Relaxed structures: Au(111) on MgF2(101) (rutile structure)

The metal film is strained to fit the substrate, and the learned potential PET-MAD placed it. DFT then relaxed the substrate's upper half and the film's two nearest planes, with the rest of the film rigid.

The interface (52 Au, 64 F and 32 Mg atoms), relaxed in r2SCAN+rVV10:
148
Lattice="-5.5163 9.2085 0 -5.5163 -9.2085 0 0 0 29.6883" pbc="T T F"
F -4.519 -5.987 5.502
F -7.276 -5.523 5.5
F -10.035 -1.383 5.502
F -4.519 -1.383 5.502
F -7.276 -0.919 5.5
F -1.76 -0.919 5.5
F -4.519 3.222 5.502
F -7.276 3.686 5.5
Mg -6.055 -6.774 6.284
Mg -3.295 -4.739 6.286
Mg -6.055 -2.17 6.284
Mg -8.812 -0.135 6.286
Mg -3.295 -0.135 6.286
Mg -6.055 2.434 6.284
Mg -3.295 4.47 6.286
Mg -6.055 7.039 6.284
F -4.936 -3.704 6.948
F -7.694 -3.202 6.948
F -2.177 -3.202 6.948
F -10.453 0.9 6.948
F -4.936 0.9 6.948
F -7.694 1.402 6.948
F -2.177 1.402 6.948
F -4.936 5.505 6.948
F -6.182 -6 8.078
F -3.423 -5.511 8.079
F -6.182 -1.396 8.078
F -8.939 -0.907 8.079
F -3.423 -0.907 8.079
F -6.182 3.208 8.078
F -3.423 3.697 8.079
F -6.182 7.813 8.078
Mg -5.024 -4.577 8.784
Mg -7.782 -2.331 8.786
Mg -2.265 -2.331 8.786
Mg -10.54 0.027 8.784
Mg -5.024 0.027 8.784
Mg -7.782 2.274 8.786
Mg -2.265 2.274 8.786
Mg -5.024 4.632 8.784
F -6.615 -3.696 9.56
F -3.857 -3.21 9.56
F -6.615 0.908 9.56
F -1.098 0.908 9.56
F -9.373 1.394 9.56
F -3.857 1.394 9.56
F -6.615 5.513 9.56
F -3.857 5.998 9.56
F -5.073 -5.487 10.577
F -7.83 -1.418 10.576
F -2.316 -1.419 10.579
F -5.074 -0.885 10.578
F -7.832 3.188 10.577
F -2.315 3.186 10.578
F -5.073 3.721 10.577
F -5.075 8.325 10.578
Mg -6.683 -4.622 11.345
Mg -9.44 -2.282 11.343
Mg -3.926 -2.284 11.346
Mg -6.683 -0.02 11.345
Mg -1.169 -0.018 11.346
Mg -9.443 2.321 11.344
Mg -3.924 2.322 11.345
Mg -6.682 4.588 11.341
F -8.301 0.883 12.049
F -5.546 -7.787 12.052
F -8.301 -3.721 12.053
F -2.783 -3.719 12.055
F -5.541 -3.187 12.06
F -2.789 0.881 12.058
F -5.543 1.42 12.05
F -5.543 6.027 12.053
F -4.005 -6.021 13.176
F -6.765 -5.495 13.171
F -9.519 -1.411 13.167
F -4.007 -1.416 13.178
F -6.765 -0.888 13.177
F -1.25 -0.883 13.181
F -4.009 3.192 13.175
F -6.761 3.72 13.167
Mg -5.659 2.212 13.848
Mg -5.656 -7.002 13.855
Mg -2.884 -4.518 13.85
Mg -5.65 -2.397 13.863
Mg -8.413 0.1 13.852
Mg -2.903 0.092 13.861
Mg -2.893 4.697 13.854
Mg -5.645 6.822 13.851
F -4.441 -3.711 14.584
F -7.204 -3.216 14.585
F -9.989 0.883 14.575
F -4.471 0.9 14.582
F -7.224 1.419 14.574
F -1.718 1.42 14.579
F -4.446 5.518 14.583
F -7.2 6.002 14.582
Au -4.856 -6.761 17.212
Au -7.022 -4.677 17.208
Au -4.045 -3.948 17.231
Au -9.116 -2.517 17.208
Au -6.13 -1.788 17.214
Au -3.173 -1.1 17.198
Au -8.275 0.269 17.232
Au -5.306 1.012 17.226
Au -2.297 1.72 17.212
Au -7.431 3.147 17.195
Au -4.457 3.816 17.194
Au -6.569 5.954 17.228
Au -5.734 8.766 17.191
Au -6.541 -6.341 19.489
Au -3.571 -5.631 19.491
Au -5.717 -3.503 19.482
Au -2.742 -2.8 19.485
Au -7.826 -1.395 19.497
Au -4.843 -0.672 19.494
Au -1.873 0.035 19.481
Au -9.955 0.743 19.481
Au -6.977 1.45 19.484
Au -3.991 2.153 19.481
Au -6.122 4.277 19.484
Au -3.165 4.992 19.478
Au -5.283 7.108 19.486
Au -6.107 -8.02 21.731
Au -5.258 -5.187 21.731
Au -7.38 -3.062 21.731
Au -4.41 -2.353 21.731
Au -1.439 -1.645 21.731
Au -9.502 -0.936 21.731
Au -6.531 -0.228 21.731
Au -3.561 0.48 21.731
Au -8.653 1.897 21.731
Au -5.683 2.605 21.731
Au -2.712 3.314 21.731
Au -7.804 4.73 21.731
Au -4.834 5.439 21.731
Au -4.834 -6.839 24.099
Au -6.956 -4.714 24.099
Au -3.985 -4.006 24.099
Au -9.077 -2.589 24.099
Au -6.107 -1.881 24.099
Au -3.137 -1.173 24.099
Au -8.229 0.244 24.099
Au -5.258 0.952 24.099
Au -2.288 1.661 24.099
Au -7.38 3.078 24.099
Au -4.41 3.786 24.099
Au -6.531 5.911 24.099
Au -5.683 8.744 24.099

The substrate's slab alone (64 F and 32 Mg atoms), relaxed in r2SCAN+rVV10:
96
Lattice="-5.5163 9.2085 0 -5.5163 -9.2085 0 0 0 29.6883" pbc="T T F"
F -4.519 -5.987 5.502
F -7.276 -5.523 5.5
F -10.035 -1.383 5.502
F -4.519 -1.383 5.502
F -7.276 -0.919 5.5
F -1.76 -0.919 5.5
F -4.519 3.222 5.502
F -7.276 3.686 5.5
Mg -6.055 -6.774 6.284
Mg -3.295 -4.739 6.286
Mg -6.055 -2.17 6.284
Mg -8.812 -0.135 6.286
Mg -3.295 -0.135 6.286
Mg -6.055 2.434 6.284
Mg -3.295 4.47 6.286
Mg -6.055 7.039 6.284
F -4.936 -3.704 6.948
F -7.694 -3.202 6.948
F -2.177 -3.202 6.948
F -10.453 0.9 6.948
F -4.936 0.9 6.948
F -7.694 1.402 6.948
F -2.177 1.402 6.948
F -4.936 5.505 6.948
F -6.182 -6 8.078
F -3.423 -5.511 8.079
F -6.182 -1.396 8.078
F -8.939 -0.907 8.079
F -3.423 -0.907 8.079
F -6.182 3.208 8.078
F -3.423 3.697 8.079
F -6.182 7.813 8.078
Mg -5.024 -4.577 8.784
Mg -7.782 -2.331 8.786
Mg -2.265 -2.331 8.786
Mg -10.54 0.027 8.784
Mg -5.024 0.027 8.784
Mg -7.782 2.274 8.786
Mg -2.265 2.274 8.786
Mg -5.024 4.632 8.784
F -6.615 -3.696 9.56
F -3.857 -3.21 9.56
F -6.615 0.908 9.56
F -1.098 0.908 9.56
F -9.373 1.394 9.56
F -3.857 1.394 9.56
F -6.615 5.513 9.56
F -3.857 5.998 9.56
F -5.098 -5.512 10.561
F -7.857 -1.394 10.561
F -2.34 -1.394 10.561
F -5.098 -0.908 10.561
F -7.857 3.21 10.561
F -2.34 3.21 10.561
F -5.098 3.696 10.561
F -5.098 8.3 10.561
Mg -6.69 -4.632 11.334
Mg -9.449 -2.274 11.335
Mg -3.933 -2.274 11.335
Mg -6.69 -0.027 11.334
Mg -1.173 -0.027 11.334
Mg -9.449 2.33 11.335
Mg -3.933 2.33 11.335
Mg -6.69 4.577 11.334
F -5.534 -7.812 12.043
F -8.292 -3.698 12.042
F -2.776 -3.698 12.042
F -5.534 -3.207 12.043
F -8.292 0.906 12.042
F -2.776 0.906 12.042
F -5.534 1.397 12.043
F -5.534 6.001 12.043
F -4.018 -6.009 13.174
F -6.775 -5.498 13.174
F -9.534 -1.405 13.174
F -4.018 -1.405 13.174
F -6.775 -0.894 13.174
F -1.258 -0.894 13.174
F -4.018 3.2 13.174
F -6.775 3.71 13.174
Mg -5.658 -7.038 13.835
Mg -2.9 -4.47 13.835
Mg -5.658 -2.434 13.835
Mg -8.417 0.135 13.835
Mg -2.9 0.135 13.835
Mg -5.658 2.171 13.835
Mg -2.9 4.739 13.835
Mg -5.658 6.775 13.835
F -4.441 -3.69 14.618
F -7.2 -3.212 14.618
F -9.957 0.914 14.618
F -4.441 0.914 14.618
F -7.2 1.392 14.618
F -1.684 1.392 14.618
F -4.441 5.519 14.618
F -7.2 5.996 14.618

The strained film alone (52 Au atoms), relaxed in r2SCAN+rVV10:
52
Lattice="-5.5163 9.2085 0 -5.5163 -9.2085 0 0 0 29.6883" pbc="T T F"
Au -4.901 -6.769 17.077
Au -7.023 -4.644 17.077
Au -4.053 -3.936 17.077
Au -9.145 -2.519 17.077
Au -6.174 -1.811 17.077
Au -3.204 -1.103 17.077
Au -8.296 0.314 17.077
Au -5.326 1.023 17.077
Au -2.355 1.731 17.077
Au -7.447 3.148 17.077
Au -4.477 3.856 17.077
Au -6.599 5.981 17.077
Au -5.75 8.814 17.077
Au -6.574 -6.327 19.347
Au -3.604 -5.618 19.347
Au -5.725 -3.493 19.347
Au -2.755 -2.785 19.347
Au -7.847 -1.368 19.347
Au -4.877 -0.66 19.347
Au -1.906 0.049 19.347
Au -9.969 0.757 19.347
Au -6.998 1.465 19.347
Au -4.028 2.174 19.347
Au -6.15 4.299 19.347
Au -3.179 5.007 19.347
Au -5.301 7.132 19.347
Au -6.127 -8 21.592
Au -5.278 -5.166 21.592
Au -7.4 -3.041 21.592
Au -4.429 -2.333 21.592
Au -1.459 -1.624 21.592
Au -9.521 -0.916 21.592
Au -6.551 -0.208 21.592
Au -3.581 0.501 21.592
Au -8.673 1.917 21.592
Au -5.702 2.626 21.592
Au -2.732 3.334 21.592
Au -7.824 4.751 21.592
Au -4.854 5.459 21.592
Au -4.854 -6.819 23.959
Au -6.975 -4.694 23.959
Au -4.005 -3.986 23.959
Au -9.097 -2.569 23.959
Au -6.127 -1.86 23.959
Au -3.156 -1.152 23.959
Au -8.248 0.265 23.959
Au -5.278 0.973 23.959
Au -2.308 1.681 23.959
Au -7.4 3.098 23.959
Au -4.429 3.806 23.959
Au -6.551 5.931 23.959
Au -5.702 8.765 23.959
